Relaxed surfaces of CuNiSb2 (P-3m1)

Miller indices refer to the conventional cell with roughly a = 4.0 Å, c = 5.1 Å. A slab's termination, or an adsorbate's site, needn't be the most stable one. Unless it was free, the lattice is the bulk crystal's, which may come from another functional.

A (10-10) slab (3 Cu, 3 Ni and 6 Sb atoms), relaxed in r2SCAN:
12
Lattice="4.0638 0 0 0 5.1087 0 0 0 23.665" pbc="T T F"
Sb 0 3.796 7.313
Cu 2.032 0.083 8.392
Ni 2.032 2.715 8.476
Sb 0 1.447 9.316
Sb 2.032 3.766 10.788
Cu 0 0 11.832
Ni 0 2.554 11.832
Sb 2.032 1.342 12.877
Sb 0 3.662 14.349
Ni 2.032 2.394 15.189
Cu 2.032 5.025 15.273
Sb 0 1.313 16.352

A (10-10) slab with F added as an adsorbate (6 Cu, 1 F, 6 Ni and 12 Sb atoms), relaxed in r2SCAN with the first 14 atoms held:
25
Lattice="4.0638 5.1087 0 -4.0638 5.1087 0 0 0 23.665" pbc="T T F"
Sb 0 3.796 6.063
Sb 0 8.904 6.063
Cu -2.032 5.192 7.142
Cu 2.032 5.192 7.142
Ni -2.032 2.715 7.226
Ni 2.032 2.715 7.226
Sb 0 1.447 8.066
Sb 0 6.555 8.066
Sb -2.032 3.766 9.538
Sb 2.032 3.766 9.538
Cu 0 0 10.582
Ni 0 2.554 10.582
Cu 0 5.109 10.582
Ni 0 7.663 10.582
Sb -2.037 6.45 11.635
Sb 2.037 6.45 11.635
Sb 0 8.76 13.047
Sb 0 3.671 13.089
Ni -2.023 7.515 13.929
Ni 2.023 7.515 13.929
Cu -2.016 5.04 14.051
Cu 2.016 5.04 14.051
Sb 0 6.46 15.122
Sb 0 1.393 15.158
F 0 2.608 16.689

A (10-10) slab with F added as an adsorbate (6 Cu, 1 F, 6 Ni and 12 Sb atoms), relaxed in r2SCAN with the first 14 atoms held:
25
Lattice="4.0638 5.1087 0 -4.0638 5.1087 0 0 0 23.665" pbc="T T F"
Sb 0 3.796 6.063
Sb 0 8.904 6.063
Cu -2.032 5.192 7.142
Cu 2.032 5.192 7.142
Ni -2.032 2.715 7.226
Ni 2.032 2.715 7.226
Sb 0 1.447 8.066
Sb 0 6.555 8.066
Sb -2.032 3.766 9.538
Sb 2.032 3.766 9.538
Cu 0 0 10.582
Ni 0 2.554 10.582
Cu 0 5.109 10.582
Ni 0 7.663 10.582
Sb 2.022 6.474 11.646
Sb -2.024 6.467 11.681
Sb -0.019 3.65 13.034
Sb 0.01 8.816 12.975
Cu 2.052 5.053 13.971
Ni 1.984 7.507 13.987
Ni -2.025 7.569 13.981
Cu -2.051 5.034 14.074
Sb -0.008 1.344 15.091
Sb -0.054 7.072 15.456
F -0.476 5.092 15.763

A (10-10) slab with F added as an adsorbate (6 Cu, 1 F, 6 Ni and 12 Sb atoms), relaxed in r2SCAN with the first 14 atoms held:
25
Lattice="4.0638 5.1087 0 -4.0638 5.1087 0 0 0 23.665" pbc="T T F"
Sb 0 3.796 6.063
Sb 0 8.904 6.063
Cu -2.032 5.192 7.142
Cu 2.032 5.192 7.142
Ni -2.032 2.715 7.226
Ni 2.032 2.715 7.226
Sb 0 1.447 8.066
Sb 0 6.555 8.066
Sb -2.032 3.766 9.538
Sb 2.032 3.766 9.538
Cu 0 0 10.582
Ni 0 2.554 10.582
Cu 0 5.109 10.582
Ni 0 7.663 10.582
Sb 2.042 6.458 11.597
Sb -2.034 6.477 11.676
Sb -0.067 3.671 13.011
Sb 0.001 8.742 13.079
Cu 1.951 5.023 13.846
Ni 2.077 7.479 13.963
Ni -2.068 7.553 13.975
Cu -2.066 5.044 14.07
Sb 0.027 6.382 15.092
Sb -0.026 1.274 15.175
F 1.19 2.827 15.938
